Relaxed structures from a DFT study of these cases:
- the reaction Hf(NMe2)4 → C8H23HfN4* + H* (by C-H scission; Hf(NMe2)4 = tetrakis(dimethylamido)hafnium) at a full inhibitor layer of acetylacetone (enol) (bound by Hacac → C5H7O2* + ½ H2; 3.3 per nm²), less one molecule per cell, on bare Mo(110)
- tetrakis(dimethylamido)hafnium adsorbed on a full inhibitor layer of acetylacetone (enol) (bound by Hacac → C5H7O2* + ½ H2; 3.3 per nm²), less one molecule per cell, on bare Mo(110)
- the reaction [C5H7O2]* + Hf(NMe2)4 → NMe2* + [C5H7O2]Hf(NMe2)3* (Hf(NMe2)4 = tetrakis(dimethylamido)hafnium) at a full inhibitor layer of acetylacetone (enol) (bound by Hacac → C5H7O2* + ½ H2; 3.3 per nm²), less one molecule per cell, on bare Mo(110)
- the reaction Hf(NMe2)4 → C8H23HfN4* + H* (by C-H scission; Hf(NMe2)4 = tetrakis(dimethylamido)hafnium) at a full inhibitor layer of acetylacetone (enol) (bound by Hacac → C5H7O2* + ½ H2; 3.3 per nm²) on bare Mo(110)
- the reaction Hf(NMe2)4 → Hf(NMe2)3* + NMe2* (Hf(NMe2)4 = tetrakis(dimethylamido)hafnium) at a full inhibitor layer of acetylacetone (enol) (bound by Hacac → C5H7O2* + ½ H2; 3.3 per nm²), less one molecule per cell, on bare Mo(110)
- the reaction Hf(NMe2)4 → Hf(NMe2)3* + NMe2* (Hf(NMe2)4 = tetrakis(dimethylamido)hafnium) at a full inhibitor layer of acetylacetone (enol) (bound by Hacac → C5H7O2* + ½ H2; 3.3 per nm²) on bare Mo(110)
- tetrakis(dimethylamido)hafnium adsorbed on a full inhibitor layer of acetylacetone (enol) (bound by Hacac → C5H7O2* + ½ H2; 3.3 per nm²) on bare Mo(110)
- the reaction [C5H7O2]* + Hf(NMe2)4 → NMe2* + [C5H7O2]Hf(NMe2)3* (Hf(NMe2)4 = tetrakis(dimethylamido)hafnium) at a full inhibitor layer of acetylacetone (enol) (bound by Hacac → C5H7O2* + ½ H2; 3.3 per nm²) on bare Mo(110)

They can include metastable forms and reference structures, such as a clean host or a free molecule. Learned potentials proposed many of the starting structures, and made any amorphous part.

A slab (C33H59HfMo88N4O10, net moment 0.8 μB), relaxed in r2SCAN+rVV10 with the first 44 atoms held:
195
Lattice="12.9631 0 0 -6.1003 11.8623 0 0 0 30" pbc="T T F"
Mo 6.482 0 6
Mo 9.15 0.539 6
Mo 11.819 1.078 6
Mo 1.525 1.618 6
Mo 4.194 2.157 6
Mo 6.863 2.696 6
Mo 9.532 3.235 6
Mo -0.762 3.774 6
Mo 1.906 4.314 6
Mo 4.575 4.853 6
Mo 7.244 5.392 6
Mo -3.05 5.931 6
Mo -0.381 6.47 6
Mo 2.288 7.01 6
Mo 4.957 7.549 6
Mo 7.625 8.088 6
Mo -2.669 8.627 6
Mo 0 9.166 6
Mo 2.669 9.706 6
Mo 5.338 10.245 6
Mo -4.957 10.784 6
Mo -2.288 11.323 6
Mo 0 0 8.223
Mo 2.669 0.539 8.223
Mo 5.338 1.078 8.223
Mo 8.007 1.618 8.223
Mo 10.676 2.157 8.223
Mo 0.381 2.696 8.223
Mo 3.05 3.235 8.223
Mo 5.719 3.774 8.223
Mo 8.388 4.314 8.223
Mo -1.906 4.853 8.223
Mo 0.763 5.392 8.223
Mo 3.431 5.931 8.223
Mo 6.1 6.47 8.223
Mo 8.769 7.01 8.223
Mo -1.525 7.549 8.223
Mo 1.144 8.088 8.223
Mo 3.813 8.627 8.223
Mo 6.482 9.166 8.223
Mo -3.813 9.706 8.223
Mo -1.144 10.245 8.223
Mo 1.525 10.784 8.223
Mo 4.194 11.323 8.223
Mo 9.147 0.521 10.415
Mo 11.806 1.069 10.419
Mo 6.867 2.678 10.412
Mo 9.523 3.274 10.444
Mo -0.755 3.764 10.435
Mo 1.898 4.331 10.385
Mo 7.26 5.39 10.443
Mo 7.655 8.075 10.389
Mo -2.691 8.656 10.408
Mo -2.293 11.317 10.449
Mo 1.54 1.598 10.466
Mo 4.216 2.148 10.492
Mo 4.584 4.858 10.505
Mo -3.027 5.95 10.47
Mo -0.382 6.492 10.476
Mo 2.283 7.031 10.519
Mo 4.963 7.544 10.455
Mo -0.007 9.177 10.497
Mo 2.671 9.697 10.525
Mo 5.356 10.234 10.459
Mo -4.961 10.794 10.5
Mo 0.388 11.853 10.474
Mo 12.894 0.097 12.621
Mo 5.247 1.131 12.603
Mo 8.042 1.633 12.625
Mo 10.692 2.142 12.563
Mo 0.379 2.751 12.574
Mo 8.377 4.296 12.609
Mo 3.543 5.85 12.61
Mo 6.177 6.539 12.648
Mo 8.831 6.939 12.616
Mo -1.572 7.689 12.625
Mo 6.483 9.052 12.589
Mo 1.496 10.849 12.632
Mo 2.595 0.572 12.735
Mo 2.943 3.249 12.661
Mo 5.9 3.773 12.728
Mo 0.749 5.453 12.655
Mo 3.827 8.675 12.674
Mo -3.829 9.769 12.66
Mo -1.154 10.276 12.652
Mo 4.184 11.323 12.671
Mo -1.707 4.855 12.761
Mo 1.154 8.035 12.76
H 1.405 3.817 13.727
O 9.675 5.478 14.09
O 8.771 0.05 14.152
O -1.415 3.195 14.167
O 4.877 6.396 14.247
O 5.652 11.228 14.224
O 1.264 0.305 14.324
O 5.284 2.437 14.269
O 0.295 10.124 14.299
O 0.82 6.536 14.372
O 2.56 8.527 14.413
C 7.576 9.772 14.422
C 3.847 4.294 14.521
C 5.171 5.019 14.521
C 9.269 2.403 14.562
C 3.974 2.837 14.605
C -0.468 5.953 14.616
C -2.915 6.772 14.581
C 6.063 9.941 14.555
C 8.341 1.277 14.715
C 10.714 2.185 14.693
C -1.475 7.042 14.689
C -4.475 10.898 14.749
H 8.852 3.334 14.976
H 7.86 8.915 15.021
H 3.089 4.725 15.188
H -1.248 7.78 15.464
H -1.875 9.924 15.536
H 3.659 1.033 15.63
H 8.147 7.087 15.591
C 0.224 9.834 15.572
H 6.54 0.591 15.651
C 2.29 8.457 15.689
H -0.624 1.275 15.751
C 3.47 2.092 15.796
H 0.344 4.285 15.765
C 5.944 4.911 15.817
H 6.896 5.44 15.757
C 9.22 7.123 15.791
C 7.453 1.127 15.903
C 11.285 1.518 15.899
C -0.365 5.108 15.874
C 5.498 9.504 15.875
H 4.416 9.644 15.887
H 2.401 2.227 15.96
H 6.146 3.866 16.047
H 3.984 7.204 16.046
H 10.743 0.601 16.127
H -1.338 4.69 16.138
H 5.727 8.456 16.068
H -3.476 8.114 16.152
C 1.203 9.122 16.247
C -1.06 10.207 16.213
C -4.123 10.932 16.222
H 7.171 2.11 16.28
H -1.131 11.293 16.338
C 3.067 7.506 16.54
H -3.287 11.574 16.469
H 5.351 5.341 16.637
H 9.444 6.401 16.587
H -3.932 9.937 16.619
H 7.979 0.583 16.7
H 4.013 2.396 16.705
H -0.035 5.763 16.693
H 2.451 6.61 16.676
H 5.921 10.116 16.683
H -4.999 11.339 16.747
H 11.194 2.2 16.756
H -1.196 9.727 17.182
H 2.53 4.334 17.302
H 1.025 8.949 17.302
H 3.277 7.927 17.526
H 0.571 2.852 17.943
H 5.74 3.03 18.428
C 2.548 4.387 18.397
H -0.074 11.491 18.504
C 1.278 2.406 18.635
H 3.492 4.846 18.698
H 1.727 5.042 18.714
H -2.591 10.863 18.68
H 6.207 4.69 18.798
H 1.095 1.409 19.014
N 2.412 3.058 18.983
C 6.186 3.67 19.205
H 7.227 3.337 19.334
C -0.184 11.859 19.533
H 6.634 0.807 19.675
C -2.519 11.268 19.697
N 4.572 0.46 19.806
H -3.516 11.641 19.967
H 0.099 11.038 20.209
Hf 3.888 2.298 20.293
N 5.427 3.588 20.44
H -2.294 10.434 20.379
H 5.944 5.496 21.183
C 5.95 4.438 21.482
H 6.988 4.179 21.732
H 2.293 4.108 21.846
N 2.991 2.136 22.097
H 5.35 4.337 22.388
H 3.49 0.174 22.629
C 2.222 3.277 22.558
H 1.155 3.034 22.668
C 2.909 1.017 23.008
H 1.87 0.683 23.148
H 2.584 3.643 23.53
H 3.302 1.277 24.002

A slab (C25H35Mo88O10), relaxed in r2SCAN+rVV10 with the first 44 atoms held:
158
Lattice="12.9631 0 0 -6.1003 11.8623 0 0 0 25" pbc="T T F"
Mo 6.482 0 6
Mo 9.15 0.539 6
Mo 11.819 1.078 6
Mo 1.525 1.618 6
Mo 4.194 2.157 6
Mo 6.863 2.696 6
Mo 9.532 3.235 6
Mo -0.762 3.774 6
Mo 1.906 4.314 6
Mo 4.575 4.853 6
Mo 7.244 5.392 6
Mo -3.05 5.931 6
Mo -0.381 6.47 6
Mo 2.288 7.01 6
Mo 4.957 7.549 6
Mo 7.625 8.088 6
Mo -2.669 8.627 6
Mo 0 9.166 6
Mo 2.669 9.706 6
Mo 5.338 10.245 6
Mo -4.957 10.784 6
Mo -2.288 11.323 6
Mo 0 0 8.223
Mo 2.669 0.539 8.223
Mo 5.338 1.078 8.223
Mo 8.007 1.618 8.223
Mo 10.676 2.157 8.223
Mo 0.381 2.696 8.223
Mo 3.05 3.235 8.223
Mo 5.719 3.774 8.223
Mo 8.388 4.314 8.223
Mo -1.906 4.853 8.223
Mo 0.763 5.392 8.223
Mo 3.431 5.931 8.223
Mo 6.1 6.47 8.223
Mo 8.769 7.01 8.223
Mo -1.525 7.549 8.223
Mo 1.144 8.088 8.223
Mo 3.813 8.627 8.223
Mo 6.482 9.166 8.223
Mo -3.813 9.706 8.223
Mo -1.144 10.245 8.223
Mo 1.525 10.784 8.223
Mo 4.194 11.323 8.223
Mo 9.148 0.514 10.42
Mo 11.81 1.065 10.413
Mo 1.539 1.601 10.443
Mo 6.877 2.676 10.409
Mo 9.526 3.274 10.449
Mo -0.752 3.763 10.43
Mo 1.898 4.33 10.378
Mo 4.953 7.543 10.446
Mo 7.655 8.08 10.405
Mo -2.707 8.665 10.419
Mo 4.237 2.166 10.467
Mo 4.588 4.858 10.508
Mo 7.255 5.385 10.45
Mo -3.032 5.949 10.479
Mo -0.386 6.487 10.484
Mo 2.279 7.03 10.52
Mo -0.021 9.174 10.495
Mo 2.669 9.695 10.524
Mo 5.344 10.235 10.46
Mo -4.977 10.785 10.495
Mo -2.317 11.31 10.466
Mo 0.391 11.848 10.477
Mo 12.914 0.085 12.644
Mo 2.686 0.617 12.6
Mo 5.262 1.114 12.599
Mo 8.059 1.631 12.635
Mo 10.705 2.114 12.56
Mo 0.402 2.763 12.575
Mo 2.916 3.247 12.634
Mo 8.376 4.296 12.622
Mo 3.524 5.835 12.622
Mo 6.151 6.506 12.647
Mo 8.819 6.97 12.618
Mo -1.601 7.69 12.645
Mo 6.438 9.008 12.576
Mo 1.493 10.827 12.636
Mo 5.903 3.738 12.743
Mo 0.774 5.419 12.651
Mo 1.138 8.044 12.729
Mo 3.816 8.662 12.69
Mo -1.178 10.258 12.666
Mo 4.209 11.319 12.675
Mo -1.68 4.83 12.754
Mo -3.861 9.742 12.819
O -4.625 11.596 14.046
O 8.782 0.043 14.143
O -1.372 3.17 14.147
O 9.684 5.431 14.066
O 5.679 11.239 14.24
O 5.241 2.377 14.277
O 4.882 6.32 14.262
O 0.81 6.516 14.332
O 0.279 10.134 14.312
O 2.529 8.48 14.413
C 3.799 4.23 14.532
C 5.139 4.935 14.54
C 9.306 2.387 14.567
C 3.921 2.769 14.583
C -0.47 5.912 14.598
C -2.919 6.718 14.581
C 7.342 9.492 14.562
C 5.917 9.916 14.592
C 8.373 1.267 14.723
C 10.752 2.161 14.685
C -1.482 6.998 14.689
C -4.478 10.4 14.818
H 8.895 3.317 14.987
H 7.444 8.584 15.145
H 3.047 4.647 15.213
H 3.41 0.94 15.537
H -1.26 7.726 15.474
H 8.156 6.9 15.629
C 0.212 9.834 15.583
H 6.567 0.593 15.651
H -0.585 1.262 15.748
C 3.343 2.008 15.736
H 0.396 4.27 15.74
C 2.231 8.378 15.679
H -1.888 9.838 15.666
C 5.9 4.813 15.844
H 6.875 5.298 15.78
C 9.223 7.044 15.801
C 5.177 9.546 15.846
H 4.124 9.824 15.786
C 7.482 1.121 15.907
C 11.328 1.515 15.899
H 2.292 2.259 15.886
C -0.334 5.075 15.856
H 3.828 6.998 15.997
H 5.265 8.48 16.04
H 10.783 0.606 16.15
H 6.056 3.764 16.09
H -1.292 4.632 16.128
H -3.557 8.07 16.11
C 1.163 9.072 16.241
C -1.05 10.245 16.245
H -1.16 11.333 16.211
H 7.21 2.105 16.286
C -4.24 10.714 16.271
C 2.972 7.397 16.53
H -3.331 11.276 16.458
H 9.529 6.376 16.617
H -5.084 11.313 16.638
H 8.002 0.573 16.704
H 3.9 2.228 16.659
H 11.251 2.212 16.744
H 5.328 5.278 16.659
H -0.014 5.736 16.673
H 5.617 10.092 16.691
H 2.295 6.566 16.756
H -4.208 9.8 16.863
H 0.979 8.888 17.292
H -1.112 9.906 17.279
H 3.284 7.841 17.477

A slab (C33H59HfMo88N4O10), relaxed in r2SCAN+rVV10 with the first 44 atoms held:
195
Lattice="12.9631 0 0 -6.1003 11.8623 0 0 0 30" pbc="T T F"
Mo 6.482 0 6
Mo 9.15 0.539 6
Mo 11.819 1.078 6
Mo 1.525 1.618 6
Mo 4.194 2.157 6
Mo 6.863 2.696 6
Mo 9.532 3.235 6
Mo -0.762 3.774 6
Mo 1.906 4.314 6
Mo 4.575 4.853 6
Mo 7.244 5.392 6
Mo -3.05 5.931 6
Mo -0.381 6.47 6
Mo 2.288 7.01 6
Mo 4.957 7.549 6
Mo 7.625 8.088 6
Mo -2.669 8.627 6
Mo 0 9.166 6
Mo 2.669 9.706 6
Mo 5.338 10.245 6
Mo -4.957 10.784 6
Mo -2.288 11.323 6
Mo 0 0 8.223
Mo 2.669 0.539 8.223
Mo 5.338 1.078 8.223
Mo 8.007 1.618 8.223
Mo 10.676 2.157 8.223
Mo 0.381 2.696 8.223
Mo 3.05 3.235 8.223
Mo 5.719 3.774 8.223
Mo 8.388 4.314 8.223
Mo -1.906 4.853 8.223
Mo 0.763 5.392 8.223
Mo 3.431 5.931 8.223
Mo 6.1 6.47 8.223
Mo 8.769 7.01 8.223
Mo -1.525 7.549 8.223
Mo 1.144 8.088 8.223
Mo 3.813 8.627 8.223
Mo 6.482 9.166 8.223
Mo -3.813 9.706 8.223
Mo -1.144 10.245 8.223
Mo 1.525 10.784 8.223
Mo 4.194 11.323 8.223
Mo 4.219 2.166 10.445
Mo 6.869 2.67 10.38
Mo 9.543 3.25 10.435
Mo -0.764 3.765 10.435
Mo 1.881 4.281 10.431
Mo 7.251 5.408 10.446
Mo 7.661 8.084 10.396
Mo -2.683 8.646 10.433
Mo -2.326 11.298 10.436
Mo 0.373 11.858 10.443
Mo 9.138 0.525 10.461
Mo 11.818 1.101 10.487
Mo 1.527 1.599 10.453
Mo 4.56 4.848 10.5
Mo -3.014 5.933 10.454
Mo -0.374 6.45 10.452
Mo 2.273 7.008 10.502
Mo 4.939 7.541 10.467
Mo 0.013 9.193 10.472
Mo 2.666 9.698 10.529
Mo 5.333 10.253 10.472
Mo -4.979 10.79 10.485
Mo 5.26 1.04 12.543
Mo 8.298 4.295 12.516
Mo -1.554 7.638 12.529
Mo 2.729 0.605 12.577
Mo 8.084 1.603 12.58
Mo 10.655 2.17 12.612
Mo 2.967 3.233 12.641
Mo 0.74 5.385 12.608
Mo 6.11 6.521 12.632
Mo 3.795 8.607 12.642
Mo 6.445 9.022 12.579
Mo -1.135 10.241 12.625
Mo -0.047 0.096 12.685
Mo 5.882 3.701 12.663
Mo -1.965 4.81 12.742
Mo 3.48 5.835 12.66
Mo 8.845 7.05 12.676
Mo 1.098 8.017 12.671
Mo 4.227 11.276 12.719
Mo -3.867 9.731 12.779
Mo 1.533 10.835 12.767
Mo 0.363 2.756 12.897
O 9.338 5.2 14.093
O 0.017 6.713 14.111
O -4.573 11.577 14.056
O 5.521 2.227 14.201
O 5.004 6.094 14.309
O 0.286 9.75 14.271
O 5.683 11.217 14.309
C -1.291 6.112 14.436
O 2.545 8.071 14.373
O 2.792 11.073 14.413
C 4.186 2.516 14.529
C 4.009 3.973 14.513
C 5.319 4.721 14.54
C -2.42 7.144 14.514
C 8.185 0.411 14.585
H 8.471 2.582 14.563
C 7.38 9.481 14.579
C 5.967 9.884 14.612
C 9.063 1.646 14.714
C 9.24 6.498 14.691
C -4.416 10.358 14.789
N 0.631 2.836 14.944
H 7.499 8.558 15.13
H -0.459 1.041 15.236
H 3.309 4.383 15.231
H -2.276 8.002 15.17
H 1.435 4.742 15.355
H 0.107 11.843 15.383
H 4.12 0.633 15.478
C 0.204 9.409 15.543
H -1.809 10.048 15.523
C 3.712 1.63 15.646
H -0.989 4.324 15.629
C 2.265 8.011 15.647
C 7.163 0.372 15.711
H 2.632 1.545 15.672
H 7.167 4.53 15.703
H 4.12 9.528 15.675
C 0.086 1.794 15.79
C 1.244 3.787 15.847
C 6.087 4.484 15.833
C -1.197 5.381 15.769
H 7.397 6.602 15.819
C 5.189 9.344 15.778
C 9.78 1.766 15.911
H 5.359 8.272 15.86
C 8.474 6.609 15.968
H 3.905 6.682 15.992
H 6.977 1.384 16.066
H 5.851 3.489 16.211
C 1.164 8.659 16.195
C -4.086 10.566 16.244
H 2.176 3.397 16.27
H -2.154 5.479 16.285
C -1.038 9.81 16.258
H 3.745 11.506 16.271
H 0.872 1.29 16.375
H -0.417 5.852 16.375
H 8.742 7.552 16.447
H -3.263 11.252 16.412
H -0.592 2.254 16.523
O 10.002 2.936 16.477
C 3.056 7.093 16.528
H 1.437 11.622 16.538
H 4.075 1.993 16.62
H 5.789 5.216 16.596
C 10.151 0.573 16.733
H 0.598 3.969 16.714
H 8.733 5.807 16.669
H -3.839 9.61 16.709
H 5.529 9.824 16.708
H -4.971 10.961 16.761
H 11.229 0.53 16.888
H 2.414 6.267 16.86
H -1.401 9.019 16.917
H -0.871 10.7 16.875
H 0.969 8.456 17.243
H 3.402 7.612 17.425
H 9.679 0.675 17.718
H 7.645 3.097 18.038
H -2.766 7.474 18.082
H -1.332 6.472 18.295
Hf 10.392 3.652 18.358
H 7.492 1.432 18.6
H 0.713 1.86 18.691
C -2.302 6.716 18.731
H 12.029 1.23 18.828
H 8.012 6.641 18.825
C 7.771 2.448 18.914
N 9.821 5.543 18.868
C -0.229 1.952 19.249
N -0.761 3.301 19.187
H 1.11 4.287 19.178
N 9.134 2.498 19.413
C 8.545 5.911 19.452
H 7.902 5.039 19.573
H 7.048 2.777 19.673
H -2.124 7.187 19.708
C 0.173 4.253 19.754
H -0.252 5.256 19.774
H 9.126 0.575 20.286
H -0.034 1.655 20.29
H 8.68 6.368 20.443
C 9.338 1.624 20.544
H 0.433 3.98 20.786
H 10.368 1.689 20.895
H 8.677 1.893 21.379

A slab (C33H59HfMo88N4O10), relaxed in r2SCAN+rVV10 with the first 44 atoms held:
195
Lattice="12.9631 0 0 -6.1003 11.8623 0 0 0 30" pbc="T T F"
Mo 6.482 0 6
Mo 9.15 0.539 6
Mo 11.819 1.078 6
Mo 1.525 1.618 6
Mo 4.194 2.157 6
Mo 6.863 2.696 6
Mo 9.532 3.235 6
Mo -0.762 3.774 6
Mo 1.906 4.314 6
Mo 4.575 4.853 6
Mo 7.244 5.392 6
Mo -3.05 5.931 6
Mo -0.381 6.47 6
Mo 2.288 7.01 6
Mo 4.957 7.549 6
Mo 7.625 8.088 6
Mo -2.669 8.627 6
Mo 0 9.166 6
Mo 2.669 9.706 6
Mo 5.338 10.245 6
Mo -4.957 10.784 6
Mo -2.288 11.323 6
Mo 0 0 8.223
Mo 2.669 0.539 8.223
Mo 5.338 1.078 8.223
Mo 8.007 1.618 8.223
Mo 10.676 2.157 8.223
Mo 0.381 2.696 8.223
Mo 3.05 3.235 8.223
Mo 5.719 3.774 8.223
Mo 8.388 4.314 8.223
Mo -1.906 4.853 8.223
Mo 0.763 5.392 8.223
Mo 3.431 5.931 8.223
Mo 6.1 6.47 8.223
Mo 8.769 7.01 8.223
Mo -1.525 7.549 8.223
Mo 1.144 8.088 8.223
Mo 3.813 8.627 8.223
Mo 6.482 9.166 8.223
Mo -3.813 9.706 8.223
Mo -1.144 10.245 8.223
Mo 1.525 10.784 8.223
Mo 4.194 11.323 8.223
Mo 9.158 0.515 10.435
Mo 4.228 2.164 10.441
Mo 6.87 2.673 10.374
Mo -0.762 3.773 10.421
Mo 1.878 4.285 10.427
Mo 7.66 8.083 10.397
Mo -2.691 8.647 10.438
Mo -0.005 9.176 10.45
Mo 5.344 10.248 10.446
Mo 11.82 1.113 10.492
Mo 1.532 1.604 10.463
Mo 9.526 3.239 10.459
Mo 4.559 4.86 10.496
Mo 7.258 5.407 10.455
Mo -3.017 5.933 10.457
Mo -0.373 6.453 10.45
Mo 2.272 7.015 10.515
Mo 4.943 7.544 10.468
Mo 2.673 9.692 10.516
Mo -4.977 10.798 10.482
Mo -2.319 11.303 10.45
Mo 0.403 11.85 10.474
Mo -1.553 7.662 12.538
Mo 2.723 0.615 12.59
Mo 5.278 1.078 12.551
Mo 10.713 2.237 12.573
Mo 2.978 3.242 12.631
Mo 8.306 4.267 12.561
Mo 0.734 5.368 12.613
Mo 6.114 6.528 12.638
Mo 6.422 9.049 12.563
Mo -1.147 10.248 12.622
Mo 1.489 10.79 12.625
Mo 12.882 0.097 12.684
Mo 8.074 1.624 12.657
Mo 5.89 3.722 12.676
Mo -1.963 4.863 12.714
Mo 3.485 5.837 12.664
Mo 8.829 7.062 12.693
Mo 1.094 8.031 12.67
Mo 3.806 8.65 12.671
Mo 4.22 11.287 12.69
Mo -3.884 9.739 12.778
Mo 0.392 2.774 12.951
O 8.782 0.07 14.037
O -4.597 11.567 14.048
O 9.356 5.281 14.079
O 0.08 6.713 14.142
O 5.47 2.303 14.199
O 4.968 6.162 14.301
O 0.344 9.895 14.277
O 5.628 11.24 14.32
C -1.25 6.144 14.426
O 2.526 8.115 14.38
C 4.136 2.585 14.526
C 3.959 4.047 14.514
C 5.277 4.784 14.537
C -2.359 7.193 14.541
C 7.325 9.489 14.585
C 5.909 9.902 14.602
C 9.289 6.567 14.717
C 8.323 1.248 14.785
C -4.461 10.351 14.788
N 0.585 2.745 14.99
H 7.436 8.562 15.135
H 6.431 0.314 15.202
H 9.345 3.163 15.156
H 3.255 4.455 15.232
H -2.189 8.038 15.212
H -0.457 0.921 15.329
C 9.36 2.11 15.424
H 1.353 4.673 15.376
H 4.135 0.703 15.467
H -1.005 4.286 15.538
H -1.766 10.134 15.524
C 3.683 1.681 15.638
C 0.267 9.588 15.552
C 7.235 0.818 15.733
H 2.609 1.551 15.653
H 7.122 4.562 15.702
C -1.207 5.34 15.713
C 2.241 8.071 15.654
H 4.058 9.609 15.673
C 6.042 4.567 15.836
H 5.235 8.29 15.83
C 5.118 9.371 15.765
C 0.108 1.677 15.857
C 1.188 3.721 15.879
H 7.475 6.616 15.9
C 8.557 6.634 16.019
H 3.839 6.695 16.014
H 6.813 1.696 16.22
H -2.164 5.399 16.225
C 1.189 8.792 16.207
C -4.083 10.543 16.232
H 2.132 3.356 16.292
H 5.767 3.604 16.263
C -0.958 10.054 16.254
H 0.942 1.186 16.381
H -0.443 5.772 16.365
H -3.288 11.268 16.372
H 7.625 0.142 16.505
C 2.976 7.103 16.528
H 8.826 7.567 16.516
C 9.968 1.838 16.604
H 4.022 2.049 16.619
H -0.525 2.114 16.633
H 5.776 5.345 16.564
H 3.601 11.572 16.569
H 0.543 3.898 16.748
H 8.842 5.814 16.692
H -3.764 9.594 16.665
H 5.484 9.82 16.698
H -0.808 11.047 16.69
H 2.302 6.276 16.788
H -4.959 10.883 16.799
H -1.257 9.375 17.054
C 10.108 0.485 17.211
O 10.503 2.829 17.332
H 0.994 8.614 17.258
H 11.17 0.272 17.369
H 3.286 7.574 17.464
H -2.264 7.262 17.985
H 9.619 0.456 18.192
H 7.872 3.373 18.397
H -1.02 6.165 18.589
C -1.964 6.653 18.852
H 8.331 6.945 18.854
H 7.434 1.758 18.956
Hf 10.441 3.689 19.113
H -0.584 1.479 19.175
N 9.99 5.676 19.214
H 0.943 2.36 19.28
C 7.748 2.754 19.301
C 8.763 6.312 19.643
H -1.76 7.339 19.688
C -0.007 2.167 19.799
H 6.92 3.193 19.875
H 8.017 5.565 19.92
N -0.748 3.394 20.037
N 8.98 2.7 20.072
H 0.953 4.602 20.39
H 8.933 6.956 20.519
H 0.225 1.65 20.741
C -0.003 4.324 20.859
H 8.601 0.826 20.969
H -0.578 5.237 21.023
C 8.875 1.857 21.238
H 9.827 1.829 21.769
H 0.23 3.891 21.842
H 8.107 2.225 21.934

A slab (C25H35Mo88O10), relaxed in r2SCAN+rVV10 with the first 44 atoms held:
158
Lattice="12.9631 0 0 -6.1003 11.8623 0 0 0 25" pbc="T T F"
Mo 6.482 0 6
Mo 9.15 0.539 6
Mo 11.819 1.078 6
Mo 1.525 1.618 6
Mo 4.194 2.157 6
Mo 6.863 2.696 6
Mo 9.532 3.235 6
Mo -0.762 3.774 6
Mo 1.906 4.314 6
Mo 4.575 4.853 6
Mo 7.244 5.392 6
Mo -3.05 5.931 6
Mo -0.381 6.47 6
Mo 2.288 7.01 6
Mo 4.957 7.549 6
Mo 7.625 8.088 6
Mo -2.669 8.627 6
Mo 0 9.166 6
Mo 2.669 9.706 6
Mo 5.338 10.245 6
Mo -4.957 10.784 6
Mo -2.288 11.323 6
Mo 0 0 8.223
Mo 2.669 0.539 8.223
Mo 5.338 1.078 8.223
Mo 8.007 1.618 8.223
Mo 10.676 2.157 8.223
Mo 0.381 2.696 8.223
Mo 3.05 3.235 8.223
Mo 5.719 3.774 8.223
Mo 8.388 4.314 8.223
Mo -1.906 4.853 8.223
Mo 0.763 5.392 8.223
Mo 3.431 5.931 8.223
Mo 6.1 6.47 8.223
Mo 8.769 7.01 8.223
Mo -1.525 7.549 8.223
Mo 1.144 8.088 8.223
Mo 3.813 8.627 8.223
Mo 6.482 9.166 8.223
Mo -3.813 9.706 8.223
Mo -1.144 10.245 8.223
Mo 1.525 10.784 8.223
Mo 4.194 11.323 8.223
Mo 9.156 0.52 10.45
Mo 11.817 1.072 10.432
Mo 6.863 2.669 10.398
Mo 9.5 3.263 10.432
Mo -0.734 3.77 10.414
Mo 1.881 4.312 10.407
Mo -3.031 5.935 10.449
Mo 7.653 8.076 10.398
Mo -2.706 8.657 10.422
Mo 5.348 10.234 10.439
Mo 1.534 1.604 10.458
Mo 4.226 2.165 10.46
Mo 4.571 4.853 10.517
Mo 7.247 5.392 10.474
Mo -0.366 6.478 10.463
Mo 2.28 7.007 10.531
Mo 4.949 7.541 10.464
Mo 0.001 9.185 10.462
Mo 2.664 9.692 10.522
Mo -4.97 10.787 10.489
Mo -2.313 11.306 10.466
Mo 0.399 11.859 10.473
Mo 10.709 2.23 12.46
Mo -1.56 7.69 12.543
Mo 2.707 0.602 12.614
Mo 5.283 1.097 12.59
Mo 2.905 3.229 12.63
Mo 8.332 4.271 12.602
Mo -1.842 4.891 12.631
Mo 3.5 5.809 12.642
Mo 6.145 6.524 12.648
Mo 6.439 9.024 12.578
Mo -1.149 10.242 12.621
Mo 1.511 10.85 12.612
Mo -0.029 0.073 12.651
Mo 8.105 1.617 12.708
Mo 0.368 2.702 12.722
Mo 5.891 3.694 12.748
Mo 0.678 5.393 12.687
Mo 8.823 6.994 12.688
Mo 3.811 8.679 12.673
Mo 4.228 11.241 12.696
Mo 1.063 8.037 12.769
Mo -3.872 9.711 12.787
O 9.563 5.321 14.042
O 8.9 0.133 14.117
O -4.588 11.54 14.063
O 0.468 9.813 14.186
O 5.261 2.301 14.3
O 4.908 6.223 14.261
O 5.699 11.25 14.285
H 10.499 3.05 14.352
O 0.566 6.559 14.361
O 2.629 8.166 14.402
C 3.799 4.144 14.54
C 5.143 4.837 14.545
C 10.454 1.957 14.636
C 3.929 2.682 14.579
C -0.707 5.936 14.569
C -1.788 6.979 14.604
C 7.352 9.465 14.608
C 5.948 9.919 14.618
C 9.056 1.465 14.708
C -3.207 6.573 14.701
O -0.194 2.151 14.784
C -4.425 10.322 14.791
H 3.051 4.545 15.233
H 7.451 8.543 15.172
C 11.679 1.716 15.308
H -1.55 7.813 15.279
H 3.453 0.852 15.537
C 0.515 9.832 15.515
H 7.157 1.426 15.735
C 3.325 1.917 15.716
H 0.221 4.364 15.748
H 6.947 5.016 15.729
C 2.335 8.159 15.67
H 4.101 9.794 15.721
H 2.257 2.12 15.81
C 5.918 4.677 15.837
C -0.617 5.059 15.803
C 5.14 9.472 15.805
H -1.506 10.264 15.799
H -0.482 11.687 15.791
C 8.214 1.605 15.944
H -1.532 4.477 15.933
H 7.958 6.633 15.917
H 5.177 8.389 15.901
C 9.042 6.662 16.018
H 5.948 3.628 16.127
H 3.882 6.757 16.11
C -0.541 10.651 16.143
C 1.377 9.022 16.216
C -3.988 10.509 16.213
H 8.308 2.626 16.322
H -3.129 11.161 16.316
H -3.649 7.594 16.509
H 5.439 5.249 16.643
C 2.967 7.137 16.552
H 12.69 0.49 16.731
H 8.538 0.913 16.734
C 11.776 1.078 16.653
H 3.831 2.173 16.658
H -0.497 5.706 16.684
H 9.35 5.839 16.677
H 2.268 6.297 16.657
H -3.741 9.545 16.656
H 5.557 9.916 16.718
H -4.806 10.943 16.803
H 10.907 0.454 16.854
H -0.502 10.625 17.231
H 1.255 8.996 17.292
H 11.816 1.87 17.41
H 3.158 7.536 17.55
